Relaxed crystal structures

Nb2O5 (Pmmn), relaxed in r2SCAN+rVV10:
{"group": "Pmmn", "origin": 2, "cell": {"a": 12.903, "b": 3.815, "c": 3.961}, "sites": [["Nb", "4f", 0.1037, 0.25, 0.9315], ["O", "4f", 0.1007, 0.25, 0.4824], ["O", "4f", -0.0653, 0.25, 0.0057], ["O", "2a", 0.25, 0.25, -0.0132]]}

Nb2O5 (C2/m), relaxed in r2SCAN+rVV10:
{"group": "C2/m", "cell": {"a": 26.555, "b": 3.758, "c": 6.625, "beta": 99.69}, "sites": [["Nb", "4i", 0.0166, 0, 0.7929], ["Nb", "4i", 0.1672, 0, 0.7061], ["Nb", "4i", 0.2227, 0, 0.2828], ["O", "2c", 0, 0, 0.5], ["O", "4i", 0.044, 0, 0.1166], ["O", "4i", 0.5355, 0, 0.8043], ["O", "4i", 0.1047, 0, 0.7327], ["O", "4i", 0.1655, 0, 0.4041], ["O", "4i", 0.2004, 0, 0.012], ["O", "4i", 0.2579, 0, 0.6485], ["O", "4i", 0.3054, 0, 0.2842]]}

Nb2O5 (C2/m), relaxed in r2SCAN+rVV10:
{"group": "C2/m", "cell": {"a": 9.749, "b": 3.816, "c": 6.636, "beta": 132.28}, "sites": [["Nb", "4i", 0.0601, 0, 0.2811], ["O", "2c", 0, 0, 0.5], ["O", "4i", 0.156, 0, 0.069], ["O", "4i", 0.6342, 0, 0.3573]]}

Nb3O7 (P21/m), relaxed in r2SCAN+rVV10:
{"group": "P2_1/m", "cell": {"a": 6.843, "b": 3.878, "c": 9.712, "beta": 100.08}, "sites": [["Nb", "2e", 0.3196, 0.25, 0.5297], ["Nb", "2e", 0.2664, 0.25, 0.8308], ["Nb", "2e", 0.12, 0.25, 0.1401], ["O", "2e", 0.2156, 0.25, 0.3254], ["O", "2e", 0.4755, 0.25, 0.7408], ["O", "2e", 0.1131, 0.25, 0.6273], ["O", "2e", 0.3292, 0.25, 0.0398], ["O", "2e", 0.6199, 0.25, 0.4835], ["O", "2e", 0.8117, 0.25, 0.1556], ["O", "2e", 0.9563, 0.25, 0.8967]]}

Nb2O5 (C2/c), relaxed in r2SCAN+rVV10:
{"group": "C2/c", "cell": {"a": 12.766, "b": 4.871, "c": 5.549, "beta": 105.13}, "sites": [["Nb", "8f", 0.1396, 0.2415, 0.2485], ["O", "4e", 0, 0.1, 0.25], ["O", "8f", 0.1085, 0.4431, 0.9668], ["O", "8f", 0.2058, 0.072, 0.628]]}
